Relaxed structures: CaSnO3/SrTi0.5Ge0.5O3 on SrTiO3(001)

Each layer is strained to the substrate's lattice, and an alloy is one ordered cell. In a superlattice, the layers' middles were held while the interfaces relaxed.

A superlattice of the two layers (Ca11Ge7O72Sn11Sr13Ti6), relaxed in r2SCAN:
120
Lattice="5.524 0 0 0 5.524 0 -0.0008 0 46.7298" pbc="T T T"
Ge 2.713 2.746 0.09
Sn 0.018 5.506 0.078
O 3.884 1.241 0.336
O 4.273 3.895 0.334
Ca 5.482 2.536 1.924
O 2.295 2.898 1.946
Ca 2.792 5.271 1.924
O 0.488 0.165 2.032
O 3.815 1.054 3.567
O 4.453 3.828 3.555
Sn 2.774 2.749 3.974
Sn 5.5 5.517 4.009
O 1.086 1.656 4.4
O 1.668 4.408 4.385
Ca 2.687 0.263 5.962
O 3.316 2.562 5.976
Ca 0.067 3.021 5.972
O 4.962 5.32 5.988
O 1.089 1.664 7.545
O 1.673 4.426 7.545
Sn 0 0 7.974
Sn 2.762 2.762 7.974
O 3.851 1.098 8.404
O 4.435 3.86 8.404
O 0.557 0.194 9.968
Ca 5.46 2.492 9.968
O 2.205 2.956 9.968
Ca 2.826 5.254 9.968
O 3.851 1.098 11.532
O 4.435 3.86 11.532
Sn 0 0 11.961
Sn 2.762 2.762 11.961
O 1.089 1.664 12.391
O 1.673 4.426 12.391
Ca 2.698 0.27 13.955
O 3.319 2.568 13.955
Ca 0.064 3.032 13.955
O 4.967 5.33 13.955
O 1.09 1.661 15.499
O 1.668 4.427 15.526
Sn 5.515 0.008 15.941
Sn 2.76 2.761 15.942
O 3.844 1.098 16.386
O 4.431 3.865 16.387
O 0.529 0.22 17.927
O 2.213 2.923 17.925
Ca 5.451 2.519 17.968
Ca 2.809 5.249 17.964
O 3.827 1.088 19.601
O 4.408 3.866 19.564
Sn 2.717 2.751 19.926
Sn 0.016 5.522 19.909
O 1.703 4.469 20.176
O 1.016 1.727 20.346
Sr 2.758 0.091 22.019
O 3.143 2.767 21.98
O 5.269 5.385 21.96
Ca 5.522 2.9 22.104
O 1.376 1.454 23.687
O 1.436 4.129 23.724
Ti 5.489 0.036 23.849
Ge 2.78 2.794 23.834
O 4.133 1.392 23.968
O 4.154 4.112 24.024
O 2.646 2.736 25.717
O 0.14 0.022 25.792
Sr 2.762 0.001 25.779
Sr 0.012 2.774 25.775
O 4.179 1.365 27.618
O 4.173 4.17 27.602
Ge 0.01 0.003 27.658
O 1.377 1.361 27.725
Ti 2.747 2.758 27.657
O 1.372 4.162 27.704
O 5.493 5.518 29.532
O 2.799 2.768 29.595
Sr 5.519 2.763 29.568
Sr 2.771 5.522 29.57
Ti 0 0 31.468
O 1.401 1.402 31.467
O 4.122 1.402 31.469
Ge 2.762 2.762 31.468
O 1.401 4.122 31.467
O 4.122 4.122 31.469
O 2.76 2.762 33.344
O 0.001 0 33.407
Sr 2.762 0 33.376
Sr 0 2.762 33.376
Ge 0 0 35.283
O 1.36 1.36 35.284
O 4.163 1.36 35.283
Ti 2.762 2.762 35.283
O 1.36 4.164 35.284
O 4.163 4.164 35.283
Sr 2.762 0 37.191
O 5.522 0 37.16
Sr -0.001 2.762 37.191
O 2.763 2.762 37.222
Ti 0.014 0.006 39.096
O 1.395 1.408 39.074
O 4.117 1.41 39.126
Ge 2.759 2.77 39.105
O 1.395 4.131 39.071
O 4.116 4.131 39.123
O 0.074 0.006 41.039
Sr 2.759 0.022 40.997
Sr 0.01 2.776 40.998
O 2.683 2.776 40.98
O 4.162 1.387 42.819
O 4.145 4.187 42.825
Ge 5.518 0.031 42.91
Ti 2.795 2.8 42.936
O 1.346 1.377 42.998
O 1.352 4.182 43.003
O 5.303 0 44.781
Sr 2.75 0.079 44.781
Sr 0.002 2.822 44.777
O 2.965 2.748 44.883
O 1.231 1.628 46.557
O 1.635 4.285 46.559
